Relaxed point defects in K2ZnSnTe4 (I-42m)

Each is one defect in a periodic cell, named by the atoms that it adds and removes. Nearby atoms may have rearranged, and its site needn't be the most stable one. Unless it was free, the lattice is the bulk crystal's, which may come from another functional.

One Te vacancy (K12Sn6Te23Zn6, charge +2), loosely relaxed in r2SCAN+rVV10:
47
Lattice="-8.5682 8.5682 0 8.5682 8.5682 0 4.2841 4.2841 -10.6457" pbc="T T T"
Sn 0.085 17.209 -10.644
Te 5.772 14.331 -9.007
Te 1.516 7.101 -8.851
Te -1.465 10.082 -8.852
Te 11.235 11.236 -8.908
Te 2.821 11.385 -8.883
Te 7.056 10 -8.829
Te 1.431 15.617 -8.815
Zn 8.473 8.476 -7.191
Zn -0.005 8.555 -7.123
K 4.282 8.58 -7.066
K 0.011 12.829 -7.05
Sn 4.328 12.885 -7.117
K 8.43 12.969 -7.141
K 4.398 16.986 -7.138
Sn -4.988 12.119 -6.479
Te 10.098 10.098 -5.607
Te 1.503 10.057 -5.458
Te -1.453 7.113 -5.338
Te 5.783 11.396 -5.288
Te 2.832 14.35 -5.3
Te 2.805 5.82 -5.223
Te -2.751 11.348 -5.17
Te -1.369 15.755 -5.232
K 0.018 4.337 -3.576
K -4.236 8.565 -3.562
Sn 0.058 8.616 -3.571
Zn 4.278 12.849 -3.573
Zn 4.351 4.372 -3.475
K 4.321 8.686 -3.526
K 0.14 12.883 -3.515
Sn 0.166 17.281 -3.481
Te -2.772 5.789 -1.923
Te 2.886 2.888 -1.81
Te -1.436 10.076 -1.757
Te 2.842 11.406 -1.778
Te -2.675 14.453 -1.808
Te 1.504 7.12 -1.748
Te 7.155 10.119 -1.668
Te 1.55 15.731 -1.624
Zn 8 8.023 -0.387
Sn -4.212 4.352 -0.024
K 0.015 4.405 -0.046
Zn -0.016 8.55 -0.028
K -4.15 8.586 -0.038
K 4.199 8.612 -0.011
K 0.049 12.764 -0.002

One Te vacancy (K12Sn6Te23Zn6, charge +1, atomic moments summing to 0.6 μB), loosely relaxed in r2SCAN+rVV10:
47
Lattice="-8.5682 8.5682 0 8.5682 8.5682 0 4.2841 4.2841 -10.6457" pbc="T T T"
Sn 0.069 8.632 -10.641
Te 11.286 11.285 -9.035
Te 5.783 14.345 -8.977
Te 2.823 11.386 -8.866
Te 1.51 7.112 -8.806
Te 7.074 10.006 -8.829
Te -1.458 10.066 -8.805
Te 1.435 15.644 -8.811
Zn 8.536 8.548 -7.134
Zn 0.006 8.568 -7.092
K 4.292 8.585 -7.06
Sn 4.329 12.889 -7.099
K 8.462 12.939 -7.132
K 4.367 17.023 -7.126
K 0.019 12.837 -7.048
Sn -5.048 12.081 -6.516
Te 10.146 10.148 -5.503
Te 7.117 7.121 -5.351
Te 1.512 10.063 -5.41
Te 2.811 5.84 -5.253
Te -1.456 7.107 -5.318
Te 5.787 11.402 -5.269
Te 2.838 14.351 -5.276
Te -2.732 11.37 -5.232
K 0.047 4.321 -3.569
K -4.25 8.607 -3.561
Zn 4.28 12.847 -3.551
Zn 4.353 4.363 -3.527
Sn 0.052 8.607 -3.542
K 4.313 8.651 -3.533
K 0.096 12.866 -3.528
Sn 0.087 17.2 -3.521
Te -2.774 5.788 -1.903
Te -2.698 14.423 -1.883
Te 2.888 2.89 -1.815
Te 2.839 11.404 -1.764
Te 1.5 7.121 -1.707
Te -1.436 10.068 -1.718
Te 7.091 10.123 -1.697
Te 1.57 15.646 -1.677
Zn -0.504 16.628 -0.459
K 0.009 4.369 -0.04
K -4.191 8.58 -0.033
Zn -0.007 8.561 0
K 4.235 8.615 -0.01
K 0.047 12.797 -0.001
Sn -4.19 12.937 -0.016

One Zn vacancy (K12Sn6Te24Zn5, charge -2), relaxed in r2SCAN+rVV10:
47
Lattice="-8.5682 8.5682 0 8.5682 8.5682 0 4.2841 4.2841 -10.6457" pbc="T T T"
Sn 0.032 8.599 -10.6
Zn 4.244 12.834 -10.613
Te 5.77 14.349 -9.016
Te 7.097 10.043 -8.879
Te 2.779 11.36 -8.897
Te 1.476 15.665 -8.867
Te 5.856 5.858 -8.827
Te 1.464 7.106 -8.739
Te -1.462 10.031 -8.741
Te 2.66 19.793 -8.647
Sn -4.265 12.862 -7.249
Zn 8.526 8.53 -7.088
K 4.358 8.587 -7.095
K 8.499 12.834 -7.077
K 0.008 12.918 -7.093
Sn 4.321 12.864 -7.104
K 4.267 17.06 -7.079
Zn -0.025 8.544 -7.045
Te 1.489 10.06 -5.394
Te 1.447 18.576 -5.413
Te 2.821 5.746 -5.344
Te -1.475 7.085 -5.262
Te 7.093 7.093 -5.32
Te -2.821 11.389 -5.332
Te 5.764 11.382 -5.2
Te 2.817 14.316 -5.246
K 0.069 4.294 -3.568
Zn 4.263 4.269 -3.615
K -4.291 8.621 -3.564
K 4.243 8.556 -3.575
K 0 12.812 -3.574
Sn 0.041 8.607 -3.503
Zn 4.25 12.835 -3.53
Sn 0.018 17.143 -3.458
Te 6.949 10.205 -2.009
Te -2.785 14.349 -1.954
Te 1.598 15.53 -1.935
Te 2.819 2.833 -1.821
Te -2.799 5.766 -1.844
Te 1.478 7.101 -1.672
Te -1.472 10.058 -1.689
Te 2.809 11.377 -1.736
Sn -4.229 12.899 -0.054
K -0.034 4.111 -0.003
K -4.471 8.531 -0.006
K 4.51 8.579 -0.005
K 0.006 13.072 -0.003

One Zn vacancy (K12Sn6Te24Zn5, charge -1, atomic moments summing to 0.6 μB), relaxed in r2SCAN+rVV10:
47
Lattice="-8.5682 8.5682 0 8.5682 8.5682 0 4.2841 4.2841 -10.6457" pbc="T T T"
Sn 0.036 8.605 -10.581
Zn 4.263 12.834 -10.594
K 8.76 12.85 -10.644
K 4.28 17.329 -10.644
Te 5.768 14.351 -8.972
Te 7.085 10.035 -8.897
Te -2.762 14.363 -8.926
Te 1.461 15.656 -8.885
Te 1.476 7.091 -8.753
Te -1.477 10.044 -8.756
Te 2.817 11.379 -8.843
Te 11.247 11.258 -8.705
Sn -4.277 12.853 -7.213
Zn -0.027 8.543 -7.056
Zn 8.528 8.538 -7.137
K 4.343 8.584 -7.09
K 8.495 12.844 -7.079
K 0.015 12.905 -7.089
K 4.275 17.07 -7.077
Sn 4.33 12.887 -7.048
Te 10.034 10.038 -5.508
Te 1.49 10.045 -5.407
Te -1.477 15.656 -5.382
Te 2.827 5.753 -5.335
Te -1.472 7.098 -5.264
Te -2.816 11.389 -5.328
Te 5.759 11.374 -5.123
Te 2.809 14.327 -5.15
K 0.08 4.306 -3.57
Zn 4.261 4.261 -3.612
K 4.217 8.533 -3.567
K -4.273 8.651 -3.569
K -0.019 12.789 -3.564
Sn 0.04 17.172 -3.567
Sn 0.041 8.609 -3.5
Zn 4.255 12.838 -3.471
Te 6.983 10.153 -1.996
Te 1.57 15.574 -1.958
Te -2.791 14.341 -1.944
Te 2.807 2.813 -1.82
Te -2.801 5.78 -1.816
Te 1.468 7.091 -1.666
Te -1.477 10.041 -1.67
Te 2.817 11.371 -1.699
Sn -4.244 12.89 -0.068
K -0.054 4.171 -0.016
K -4.393 8.515 -0.016

One Sn vacancy (K12Sn5Te24Zn6, charge -4), relaxed in r2SCAN+rVV10:
47
Lattice="-8.5682 8.5682 0 8.5682 8.5682 0 4.2841 4.2841 -10.6457" pbc="T T T"
Sn 0.064 8.555 -10.577
Zn 4.251 12.83 -10.579
Zn 4.234 4.25 -10.231
Te 5.839 5.838 -9.033
Te 2.653 19.787 -8.957
Te 7.081 10.015 -8.88
Te 5.781 14.342 -8.904
Te 1.447 15.652 -8.868
Te -1.48 10.028 -8.785
Te 2.784 11.349 -8.78
Te 1.506 7.048 -8.709
K 4.357 8.336 -7.104
Zn -0.031 8.534 -7.063
Zn 8.536 8.543 -7.142
K 8.714 12.825 -7.101
K -0.254 12.897 -7.109
K 4.291 17.297 -7.111
Sn 4.321 12.872 -7.04
Te 1.498 10.083 -5.457
Te 1.492 18.619 -5.499
Te 2.671 5.905 -5.292
Te -1.497 7.083 -5.296
Te 7.111 7.118 -5.302
Te -2.675 11.238 -5.259
Te 5.766 11.381 -5.19
Te 2.816 14.336 -5.219
Zn 4.277 4.284 -4.006
K 0.091 4.335 -3.571
K 4.188 8.532 -3.573
K -4.25 8.656 -3.566
K -0.037 12.767 -3.572
Sn 0.042 8.617 -3.537
Zn 4.25 12.838 -3.487
Sn 0.068 17.2 -3.516
Te 5.748 5.756 -2.095
Te 2.876 2.888 -1.996
Te -2.795 5.769 -1.848
Te 7.074 10.052 -1.744
Te 2.793 11.361 -1.742
Te 1.465 15.653 -1.712
Te 1.433 7.112 -1.61
Te -1.459 10.01 -1.614
Sn -4.222 12.909 -0.145
K 0.061 4.163 -0.019
K 4.387 8.478 -0.016
K -4.406 8.629 -0.023
K -0.089 12.943 -0.022

One Sn vacancy (K12Sn5Te24Zn6, charge -3, atomic moments summing to 0.6 μB), loosely relaxed in r2SCAN+rVV10:
47
Lattice="-8.5682 8.5682 0 8.5682 8.5682 0 4.2841 4.2841 -10.6457" pbc="T T T"
Sn 0.047 8.576 -10.592
Zn 4.254 12.827 -10.579
Zn 4.281 4.289 -10.498
Te -2.759 14.359 -9.066
Te 11.34 11.36 -9.006
Te 5.778 14.343 -8.904
Te 1.491 7.059 -8.758
Te -1.476 10.037 -8.785
Te 7.096 10.021 -8.844
Te 2.785 11.348 -8.786
Te 1.46 15.675 -8.831
K 4.319 8.344 -7.1
Zn -0.023 8.53 -7.067
Zn 8.522 8.532 -7.099
K 8.708 12.839 -7.093
K -0.208 12.875 -7.104
Sn 4.316 12.872 -7.051
K 4.289 17.313 -7.095
Te 10.042 10.045 -5.453
Te 1.498 10.061 -5.439
Te 2.69 5.858 -5.273
Te -1.5 7.081 -5.308
Te -1.489 15.644 -5.315
Te -2.687 11.282 -5.24
Te 5.753 11.373 -5.214
Te 2.817 14.332 -5.231
Zn 4.271 4.284 -3.952
K 0.078 4.342 -3.567
K 4.194 8.5 -3.566
K -4.231 8.663 -3.566
K -0.039 12.773 -3.56
Sn 0.03 17.162 -3.555
Sn 0.03 8.605 -3.535
Zn 4.256 12.836 -3.498
Te 2.849 2.86 -1.939
Te -2.799 5.773 -1.852
Te 5.756 5.754 -1.934
Te 7.074 10.049 -1.78
Te 1.476 15.651 -1.758
Te 2.798 11.367 -1.747
Te 1.436 7.11 -1.619
Te -1.452 10.017 -1.616
Sn -4.272 12.857 -0.089
K 0.016 4.208 -0.011
K 4.338 8.531 -0.008
K -4.347 8.58 -0.016
K -0.033 12.912 -0.002

One interstitial K atom (K13Sn6Te24Zn6, charge +1), relaxed in r2SCAN+rVV10:
49
Lattice="-8.5682 8.5682 0 8.5682 8.5682 0 4.2841 4.2841 -10.6457" pbc="T T T"
Sn 0.037 8.723 -10.39
Te 1.96 6.969 -9.176
Te 5.504 14.171 -9.24
K -2.287 10.975 -8.966
Te -2.746 14.335 -9.002
Te 2.595 11.309 -8.901
Te 11.378 11.397 -8.9
Te 7.088 10.184 -8.834
Te 1.35 15.72 -8.839
Te -1.296 8.238 -7.57
K 4.512 8.62 -7.156
Sn 4.17 12.861 -7.184
K 8.389 13.165 -7.184
Sn 4.156 4.498 -7.109
Zn 8.444 8.616 -7.109
Zn 1.216 8.15 -6.992
K 0.042 12.998 -6.999
K 3.939 17.055 -6.993
Te 9.927 10.167 -5.477
Te 2.664 5.925 -5.272
Te 7.054 7.105 -5.312
Te 1.589 10.107 -5.334
Te 5.688 11.446 -5.336
Te -2.948 11.5 -5.336
Te 2.749 14.298 -5.264
Te -1.878 6.947 -4.883
K -0.041 4.241 -3.57
Sn -0.029 8.639 -3.607
K -4.525 8.743 -3.561
Sn 8.528 8.68 -3.58
Zn 4.212 4.343 -3.543
K 4.287 8.733 -3.517
Zn 4.203 12.822 -3.484
K 0.021 12.856 -3.527
Te -2.847 5.905 -2.023
Te 5.728 5.851 -1.928
Te -1.552 10.116 -1.867
Te 2.759 2.912 -1.782
Te 1.446 7.136 -1.845
Te 7.069 10.134 -1.734
Te 1.423 15.704 -1.75
Te 2.833 11.442 -1.635
Zn -0.275 8.409 -0.155
K -4.15 8.726 -0.17
K 0.075 4.496 -0.1
Zn 8.471 8.648 -0.065
K -0.196 12.73 -0.083
Sn 4.263 4.436 -0.023
K 4.271 8.598 -0.049

One interstitial K atom (K13Sn6Te24Zn6, charge +2, atomic moments summing to 0.6 μB), relaxed in r2SCAN+rVV10:
49
Lattice="-8.5682 8.5682 0 8.5682 8.5682 0 4.2841 4.2841 -10.6457" pbc="T T T"
Sn 0.043 8.691 -10.377
Te 1.967 6.933 -9.227
Te 5.614 14.243 -9.122
Te -2.753 14.367 -9.033
Te 7.071 10.193 -8.871
K -2.204 10.956 -8.909
Te 2.687 11.43 -8.871
Te 1.38 15.769 -8.888
Te 2.849 19.959 -8.936
Te -1.35 8.026 -7.564
Sn 4.169 4.508 -7.162
K 4.483 8.668 -7.179
K 8.439 12.962 -7.151
Zn 8.439 8.637 -7.139
Sn 4.22 12.92 -7.065
K 0.072 13.149 -7.024
K 3.897 17.085 -6.971
Zn 1.237 7.788 -6.915
Te 1.384 10.036 -5.568
Te 9.922 10.163 -5.476
Te -2.947 11.523 -5.368
Te 2.637 5.906 -5.321
Te 7.021 7.135 -5.349
Te 5.678 11.437 -5.248
Te 2.753 14.328 -5.186
Te -1.928 6.874 -4.757
Sn -0.063 8.642 -3.618
Sn 8.522 8.658 -3.599
K 4.189 8.756 -3.561
K 0.009 12.852 -3.556
K -0.02 4.234 -3.53
Zn 4.221 4.319 -3.541
K -4.526 8.797 -3.548
Zn 4.193 12.823 -3.426
Te -2.854 5.923 -1.96
Te 5.715 5.881 -1.985
Te 2.749 2.933 -1.783
Te 1.439 7.21 -1.799
Te -1.535 10.148 -1.843
Te 7.072 10.127 -1.769
Te 1.442 15.698 -1.77
Te 2.816 11.429 -1.605
Zn -0.292 8.454 -0.18
K -4.161 8.762 -0.166
K 0.064 4.512 -0.102
Sn 4.273 4.474 -0.059
K 4.337 8.586 -0.067
Zn 8.499 8.654 -0.105
K -0.17 12.788 -0.108

One interstitial Zn atom (K12Sn6Te24Zn7, charge +2), relaxed in r2SCAN+rVV10:
49
Lattice="-8.5682 8.5682 0 8.5682 8.5682 0 4.2841 4.2841 -10.6457" pbc="T T T"
K 4.332 8.609 -10.64
Sn 8.599 8.658 -10.633
Zn 4.24 12.865 -10.643
K -0.025 12.952 -10.644
Te 5.758 5.817 -9.016
Te 5.793 14.411 -9.026
Te 1.473 7.158 -8.923
Te -1.473 10.093 -8.942
Te 11.382 11.436 -8.892
Te 7.085 10.11 -8.822
Te 2.787 11.412 -8.839
Te 1.486 15.717 -8.822
Zn -0.012 8.625 -7.331
Sn 4.333 12.955 -7.219
Sn 4.323 4.368 -7.129
K 4.337 8.545 -7.139
Zn 8.545 8.601 -7.114
K -0.08 12.95 -7.133
K 8.624 12.931 -7.141
K 4.292 17.233 -7.145
Te 10.054 10.112 -5.469
Te -1.42 7.196 -5.376
Te 1.478 10.105 -5.445
Te 2.82 5.815 -5.304
Te 7.097 7.157 -5.341
Te -2.811 11.434 -5.295
Te 5.718 11.508 -5.185
Te 2.88 14.337 -5.188
Zn 5.399 14.013 -4.181
Zn 3.23 11.859 -4.144
Zn 4.259 4.318 -3.558
Sn 8.612 8.663 -3.581
K 0.17 4.295 -3.526
K 4.309 8.488 -3.523
Sn 0.048 8.663 -3.476
K -4.343 8.788 -3.524
K -0.142 12.929 -3.526
Te 5.757 5.815 -1.873
Te 2.812 2.875 -1.757
Te 7.088 10.106 -1.773
Te 1.478 15.706 -1.765
Te -2.663 5.961 -1.729
Te 1.476 7.134 -1.689
Te -1.486 10.098 -1.698
Te 2.652 11.28 -1.67
Sn 4.299 12.915 -0.149
K 4.365 8.545 -0.007
Zn 8.54 8.594 -0.036
K -0.084 12.971 -0.009

One interstitial Zn atom (K12Sn6Te24Zn7, charge +1, atomic moments summing to 0.6 μB), loosely relaxed in r2SCAN+rVV10:
49
Lattice="-8.5682 8.5682 0 8.5682 8.5682 0 4.2841 4.2841 -10.6457" pbc="T T T"
K 4.322 8.623 -10.639
Sn 8.597 8.659 -10.628
K -0.005 12.948 -10.64
Zn 4.249 12.887 -10.638
Te 5.83 14.457 -9.077
Te 5.768 5.831 -8.992
Te 1.467 7.149 -8.93
Te -1.476 10.093 -8.94
Te 2.753 11.382 -8.923
Te 11.373 11.428 -8.873
Te 7.088 10.107 -8.803
Te 1.477 15.715 -8.808
Zn -0.028 8.605 -7.321
Sn 4.325 12.953 -7.25
Sn 4.324 4.369 -7.119
K 4.318 8.577 -7.135
Zn 8.547 8.605 -7.097
K -0.047 12.94 -7.13
K 8.59 12.934 -7.138
K 4.302 17.206 -7.14
Te 1.499 10.123 -5.486
Te 10.058 10.121 -5.456
Te -1.443 7.177 -5.383
Te 2.816 5.818 -5.293
Te 7.092 7.149 -5.333
Te -2.804 11.432 -5.283
Te 5.767 11.466 -5.163
Te 2.849 14.381 -5.147
Zn 3.26 11.875 -4.189
Zn 5.36 13.973 -4.202
Zn 4.261 4.317 -3.553
Sn 8.612 8.659 -3.56
K 0.146 4.303 -3.522
K 4.305 8.515 -3.526
Sn 0.051 8.673 -3.489
K -4.328 8.766 -3.523
K -0.108 12.926 -3.526
Te 5.761 5.818 -1.876
Te 2.813 2.87 -1.758
Te -2.653 5.95 -1.759
Te 1.482 7.131 -1.684
Te -1.499 10.113 -1.696
Te 7.089 10.095 -1.732
Te 2.66 11.285 -1.715
Te 1.472 15.706 -1.722
Sn 4.295 12.914 -0.164
K 4.334 8.55 -0.008
Zn 8.543 8.599 -0.014
K -0.075 12.954 -0.007

One interstitial Sn atom (K12Sn7Te24Zn6, charge +4), relaxed in r2SCAN+rVV10:
49
Lattice="-8.5682 8.5682 0 8.5682 8.5682 0 4.2841 4.2841 -10.6457" pbc="T T T"
Sn 0.054 8.599 -10.631
Zn -4.289 12.823 -10.578
K 8.671 12.79 -10.642
Te 1.682 15.45 -9.25
Te 5.836 14.352 -9.058
Te 6.985 10.14 -8.984
Te -2.783 14.345 -8.965
Te 1.508 7.102 -8.854
Te -1.451 10.058 -8.888
Te 2.792 11.394 -8.844
Te 2.822 19.89 -8.809
K 4.155 8.497 -7.16
K -0.107 12.627 -7.15
Sn 4.352 12.948 -7.24
K 8.598 13.073 -7.166
Zn 0.02 8.552 -7.095
Sn -4.207 12.867 -7.075
K 4.64 17.182 -7.145
Sn 1.202 15.978 -6.611
Zn 7.484 9.652 -6.519
Te 1.512 18.629 -5.607
Te 1.524 10.073 -5.44
Te 5.773 11.376 -5.36
Te -1.372 15.738 -5.371
Te 2.829 5.715 -5.257
Te -1.426 7.1 -5.307
Te -2.772 11.396 -5.219
Te 2.957 14.369 -5.185
Sn 0.085 8.61 -3.553
K 0.064 4.373 -3.521
K 4.174 8.494 -3.518
K -4.173 8.667 -3.51
K 0.088 12.742 -3.496
Zn -4.294 12.817 -3.524
Sn 0.126 17.256 -3.38
Zn 4.817 12.201 -3.06
Te -2.788 5.746 -1.927
Te -2.772 14.317 -1.855
Te 2.775 2.781 -1.774
Te 1.475 7.086 -1.709
Te -1.462 10.038 -1.691
Te 7.069 10.077 -1.702
Te 2.822 11.26 -1.696
Te 1.485 15.645 -1.674
Sn 4.255 4.339 -0.059
K -4.32 8.461 -0.057
K -0.049 4.308 -0.017
Zn -0.009 8.514 -0.032
K 0.058 12.933 -0.039

One interstitial Sn atom (K12Sn7Te24Zn6, charge +2), loosely relaxed in r2SCAN+rVV10:
49
Lattice="-8.5682 8.5682 0 8.5682 8.5682 0 4.2841 4.2841 -10.6457" pbc="T T T"
Sn 8.763 8.865 -10.555
Sn 8.387 16.984 -10.589
K 4.302 8.596 -10.51
Te 5.726 14.332 -9.07
Te 5.767 5.779 -9.038
Te -1.544 10.08 -8.883
Te 2.751 11.382 -8.863
Te 1.478 15.666 -8.871
Te 2.846 19.951 -8.943
Te 1.422 7.078 -8.793
Te 7.05 10.136 -8.81
Sn 4.318 4.335 -7.157
Zn 8.347 8.385 -7.234
Zn 0.046 8.744 -7.214
Sn 4.422 12.786 -7.171
K 8.576 12.843 -7.204
K -0.046 12.894 -7.176
K 4.304 8.507 -7.103
K 4.296 17.12 -7.099
Te 9.833 10.012 -5.734
Te 1.503 10.102 -5.479
Te -1.272 6.951 -5.408
Te 2.805 5.774 -5.334
Te 5.832 11.254 -5.326
Te -2.796 11.464 -5.288
Te -1.527 15.538 -5.348
Te 2.962 14.192 -5.202
Sn 0.009 17.133 -3.696
K 0.169 4.16 -3.629
Sn -3.53 7.093 -3.616
K 4.258 8.519 -3.582
Sn 0.109 8.605 -3.578
K -5.03 9.736 -3.592
Zn 4.239 12.375 -3.572
K 0.002 12.819 -3.574
Zn 4.299 4.473 -3.506
Te -2.666 14.463 -1.924
Te 1.557 15.694 -1.863
Te -2.618 5.216 -1.782
Te -1.581 9.946 -1.842
Te 7.153 10.009 -1.822
Te 2.656 11.223 -1.777
Te 1.446 7.089 -1.725
Te 2.757 3.241 -1.536
Zn -0.099 8.527 -0.054
K -4.308 8.614 -0.099
Zn 0.026 17.109 -0.086
K 4.339 8.551 -0.049
K -0.069 12.871 -0.038

One interstitial Sn atom (K12Sn7Te24Zn6, charge +3, atomic moments summing to 0.6 μB), relaxed in r2SCAN+rVV10:
49
Lattice="-8.5682 8.5682 0 8.5682 8.5682 0 4.2841 4.2841 -10.6457" pbc="T T T"
Sn 0.072 8.595 -10.607
Zn -4.272 12.818 -10.554
K 8.653 12.779 -10.642
Te 1.805 15.37 -9.392
Te 5.837 14.331 -9.056
Te 7.069 10.07 -8.932
Te 2.827 11.352 -8.902
Te -2.738 14.333 -8.94
Te 1.52 7.085 -8.835
Te -1.441 10.04 -8.846
Te 2.831 19.906 -8.818
K 4.188 8.494 -7.151
Sn 4.311 12.945 -7.249
K 8.601 13.028 -7.155
Zn 0.017 8.535 -7.089
K -0.062 12.652 -7.144
Sn -4.209 12.872 -7.074
K 4.56 17.169 -7.148
Sn 1.051 16.062 -6.752
Zn 7.511 9.615 -6.431
Te 1.534 10.06 -5.458
Te 10.031 10.128 -5.409
Te 5.748 11.396 -5.36
Te 2.835 5.745 -5.272
Te -1.448 7.078 -5.327
Te 2.859 14.379 -5.296
Te 7.034 7.173 -5.202
Te -2.78 11.385 -5.227
Sn 0.085 8.592 -3.582
K 0.058 4.369 -3.526
K -4.201 8.615 -3.528
K 4.177 8.55 -3.514
Zn -4.299 12.835 -3.534
K 0.076 12.755 -3.52
Sn 8.621 8.668 -3.358
Zn 4.764 12.312 -3.108
Te -2.754 5.76 -1.881
Te -2.777 14.347 -1.882
Te -5.759 11.361 -1.781
Te 1.512 7.072 -1.748
Te -1.441 10.028 -1.707
Te 2.83 11.298 -1.7
Te 1.496 15.663 -1.686
Te 7.075 10.101 -1.643
K -4.337 8.463 -0.059
Zn 0.029 8.489 -0.063
Sn -4.219 12.854 -0.051
K 0.086 12.977 -0.058
K 0.02 4.306 -0.008

Te in place of one K atom (K11Sn6Te25Zn6, charge +1), relaxed in r2SCAN+rVV10:
48
Lattice="-8.5682 8.5682 0 8.5682 8.5682 0 4.2841 4.2841 -10.6457" pbc="T T T"
Sn 8.635 8.699 -10.569
K 0.009 12.831 -10.554
Sn 8.514 17.034 -10.552
K 4.232 17.157 -10.616
Zn -4.16 12.76 -10.513
Zn 4.067 12.849 -10.525
Te 5.686 14.339 -8.973
Te -2.717 14.305 -8.899
Te 1.417 7.018 -8.764
Te -1.493 10.017 -8.785
Te 7.112 10.089 -8.766
Te 1.456 15.677 -8.78
Te 2.843 19.927 -8.81
Te 2.681 11.407 -8.749
K 4.274 8.55 -7.56
K 8.507 12.879 -7.313
Zn -0.061 8.499 -7.053
Zn 8.536 8.566 -7.062
Sn -4.179 12.852 -7.055
Sn 4.255 12.911 -7.056
K 4.317 17.089 -7.068
K -0.033 12.895 -6.97
Te 1.582 18.608 -5.469
Te 2.878 5.869 -5.366
Te 1.444 9.975 -5.362
Te -1.556 7.073 -5.304
Te 5.749 11.319 -5.346
Te 7.119 7.161 -5.221
Te -2.845 11.386 -5.122
Te 2.86 14.308 -5.11
K 0.119 4.285 -4.249
K 4.273 8.608 -3.682
Zn 4.196 4.389 -3.544
Sn -0.051 8.531 -3.499
K -4.301 8.6 -3.494
Zn 4.296 12.658 -3.544
K 0.008 12.831 -3.488
Sn 0.166 17.209 -3.527
Te 5.756 5.837 -1.877
Te -2.75 5.582 -1.773
Te 2.768 11.296 -1.766
Te 2.74 2.925 -1.663
Te -1.544 10.039 -1.692
Te 1.541 15.653 -1.669
Te 1.284 7.011 -1.498
Te 7.225 10.039 -1.539
Te -0.111 4.221 -1.141
K 4.253 8.523 -0.043

Te in place of one K atom (K11Sn6Te25Zn6, charge +3), loosely relaxed in r2SCAN+rVV10:
48
Lattice="-8.5682 8.5682 0 8.5682 8.5682 0 4.2841 4.2841 -10.6457" pbc="T T T"
K 8.404 12.719 -10.64
Zn 4.248 12.843 -10.633
Sn 8.355 17.133 -10.599
Zn 4.319 21.04 -10.622
Te 5.567 5.878 -9.177
Te 5.786 14.369 -8.981
Te 1.505 7.088 -8.895
Te 1.42 15.7 -8.856
Te 7.023 10.038 -8.818
Te -1.555 10.196 -8.836
Te 11.307 11.314 -8.828
Te 2.839 11.438 -8.81
K 4.332 8.673 -7.155
Sn 4.216 4.37 -7.135
Zn 8.524 8.599 -7.137
K 8.502 12.814 -7.109
K 4.293 17.057 -7.11
Sn 4.379 12.917 -7.04
K 0.13 13.008 -7.027
Zn -0.259 9.037 -6.867
Te 1.582 18.657 -5.516
Te -1.374 7.16 -5.434
Te 1.551 10.169 -5.385
Te 2.761 5.84 -5.334
Te 7.126 7.15 -5.272
Te -2.782 11.532 -5.347
Te 5.835 11.346 -5.244
Te 2.984 14.339 -5.085
Sn 0.324 17.078 -3.661
K 0.097 4.298 -3.621
Zn 4.216 4.383 -3.61
K 4.163 8.538 -3.613
K -4.148 8.696 -3.602
Sn 0.102 8.594 -3.536
Zn 4.313 12.65 -3.509
K 0.018 12.86 -3.531
Te 5.767 5.846 -1.911
Te 2.792 2.878 -1.827
Te -1.458 10.044 -1.77
Te 2.745 11.292 -1.76
Te 1.351 6.989 -1.669
Te 7.067 9.686 -1.694
Te 1.645 15.594 -1.711
Te -2.592 5.446 -1.627
Te -0.698 3.428 -0.115
Sn 4.268 4.394 -0.016
K -4.174 8.641 -0.005
K -0.116 12.818 -0.008

Te in place of one K atom (K11Sn6Te25Zn6, charge -1), relaxed in r2SCAN+rVV10:
48
Lattice="-8.5682 8.5682 0 8.5682 8.5682 0 4.2841 4.2841 -10.6457" pbc="T T T"
Zn 12.724 12.85 -10.636
Te 5.012 8.842 -10.232
Te 7.188 9.913 -8.981
Te 5.754 14.28 -8.996
Te 5.618 5.793 -8.942
Te -1.509 10.037 -8.858
Te 11.264 11.317 -8.907
Te 1.402 7.057 -8.823
Te 2.638 11.51 -8.815
Te 1.537 15.6 -8.811
Zn -0.061 8.539 -7.101
K 4.124 8.507 -7.079
Sn -4.217 12.717 -7.108
K -0.146 12.926 -7.117
Sn 4.246 12.918 -7.102
Zn -0.006 16.919 -7.1
K 4.354 17.077 -7.098
K 8.492 12.944 -7.029
Te 1.471 10.171 -5.591
Te 9.967 10.028 -5.517
Te 2.829 5.655 -5.306
Te 7.023 7.094 -5.32
Te -2.707 11.241 -5.252
Te 5.722 11.4 -5.3
Te -1.416 7.117 -5.246
Te 2.8 14.386 -5.246
K -4.269 8.542 -3.565
K 4.14 8.606 -3.593
Sn 8.543 8.631 -3.551
Sn 0.158 8.714 -3.562
Zn -4.171 12.795 -3.649
K 0.074 12.826 -3.581
Zn 4.271 12.868 -3.546
K 0.073 4.248 -3.295
Te -2.703 14.385 -2.024
Te -2.806 5.782 -1.873
Te -5.581 11.329 -1.921
Te 2.802 11.387 -1.791
Te 1.352 7.029 -1.69
Te -1.481 10.074 -1.748
Te 7.048 10.074 -1.718
Te 1.425 15.705 -1.717
Sn -4.012 12.772 -0.182
K 4.257 8.545 -0.057
Sn -4.24 4.315 -0.01
Zn -0.138 8.526 -0.012
K -4.341 8.568 -0.018
K 0.019 12.879 -0.019
